Relaxed surfaces of ZrCe2O6 (C2/c)

Miller indices refer to the conventional cell with roughly a = 16.0 Å, b = 5.4 Å, c = 5.4 Å, beta = 91.4°. A slab's termination, or an adsorbate's site, needn't be the most stable one. Unless it was free, the lattice is the bulk crystal's, which may come from another functional.

A (31-1) slab (16 Ce, 48 O and 8 Zr atoms), relaxed in r2SCAN:
72
Lattice="7.6139 0 0 1.7753 9.7456 0 0 0 26.9675" pbc="T T F"
O 2.964 7.717 7.9
O 7.451 1.053 7.975
O 3.772 1.213 8.013
O 5.701 4.496 8.043
O 1.815 4.561 8.203
O 7.576 7.396 8.21
Ce 3.501 9.658 8.716
Ce 3.743 3.333 8.783
Ce 7.53 3.259 8.804
Ce 7.327 9.715 8.756
Zr 1.725 6.552 8.917
Zr 5.809 6.403 9.049
O 5.365 8.434 9.064
O 1.765 2.15 9.55
O 5.667 2.228 9.582
O 3.907 5.586 9.622
O 7.43 5.394 9.773
O 1.63 8.813 9.903
O 1.858 6.498 11.036
O 6.931 9.74 10.987
O 3.699 3.242 11.065
O 3.856 9.635 11.142
O 7.561 3.211 11.187
O 5.702 6.772 11.205
Ce 1.795 2.091 11.884
Ce 5.634 2.119 11.867
Ce 3.748 5.447 11.892
Zr 1.887 8.598 11.924
Ce 7.57 5.466 11.99
Zr 5.507 8.726 12.007
O 7.469 0.841 12.453
O 1.865 4.335 12.703
O 5.617 4.358 12.652
O 3.568 7.633 12.727
O 7.807 7.709 12.737
O 3.732 1.134 12.899
O 5.657 8.612 14.069
O 1.582 2.036 14.231
O 5.821 2.112 14.24
O 3.773 5.388 14.315
O 7.524 5.411 14.264
O 1.92 8.905 14.515
Zr 3.882 1.02 14.96
Zr 7.502 1.148 15.044
Ce 1.819 4.279 14.978
Ce 5.642 4.299 15.075
Ce 3.756 7.626 15.1
Ce 7.595 7.654 15.083
O 5.533 0.111 15.826
O 3.687 2.974 15.762
O 1.828 6.535 15.781
O 7.531 3.248 15.931
O 5.691 6.503 15.902
O 2.459 0.006 15.981
O 7.759 0.933 17.065
O 1.959 4.351 17.194
O 5.482 4.16 17.346
O 3.722 7.517 17.386
O 7.624 7.596 17.417
O 4.024 1.311 17.903
Zr 3.581 3.343 17.919
Zr 7.665 3.193 18.051
Ce 2.062 0.03 18.211
Ce 5.646 6.413 18.184
Ce 1.859 6.487 18.163
Ce 5.888 0.088 18.251
O 1.813 2.349 18.758
O 7.574 5.184 18.764
O 3.688 5.25 18.925
O 5.617 8.533 18.955
O 1.938 8.693 18.992
O 6.425 2.029 19.068

A (11-1) slab (12 Ce, 36 O and 6 Zr atoms), relaxed in r2SCAN:
54
Lattice="7.6139 0 0 -2.0334 8.1845 0 0 0 26.6037" pbc="T T F"
O 1.881 7.326 8.133
O 5.64 7.26 8.289
O 5.611 4.625 8.524
Ce 3.762 5.836 8.488
Ce -0.055 5.958 8.515
O 1.835 4.705 8.557
O 1.32 1.847 9.168
O 5.814 1.544 9.347
Zr 4.029 0.332 9.821
Zr -0.033 0.547 9.754
O 3.64 7.328 10.107
O 0.11 7.506 10.063
O -0.113 4.837 10.415
O 3.762 4.786 10.473
O 3.64 2.17 10.601
Ce 1.797 3.427 10.556
Ce 5.589 3.418 10.612
O -0.1 2.2 11.373
O -1.939 7.812 11.655
O 1.906 7.965 11.958
Ce -0.051 6.483 12.156
Ce 3.769 6.48 12.212
O 1.816 5.193 12.338
O 5.674 5.177 12.362
O 5.26 2.503 12.835
O 2.055 2.456 12.912
Zr 0.111 1.186 13.178
Zr 3.701 1.287 13.426
O 1.757 0.018 13.691
O 4.132 8.155 13.769
O 3.719 5.481 14.242
O -0.037 5.466 14.266
Ce 1.829 4.175 14.448
Ce 5.624 4.178 14.392
O -0.127 2.693 14.645
O 3.718 2.846 14.948
O 3.912 0.274 15.23
O 0.172 0.304 16.003
Ce -0.018 7.231 16.048
Ce 3.804 7.24 15.991
O 5.631 5.872 16.13
O 1.892 5.821 16.188
O 1.669 3.152 16.541
O 5.753 3.33 16.497
Zr 3.845 1.926 16.849
Zr -0.217 2.142 16.783
O 5.612 0.93 17.257
O 2.492 0.627 17.436
O -0.056 5.953 18.047
Ce 1.833 4.701 18.088
Ce 5.631 4.822 18.115
O 3.782 6.034 18.08
O 3.753 3.399 18.315
O -0.102 3.332 18.47
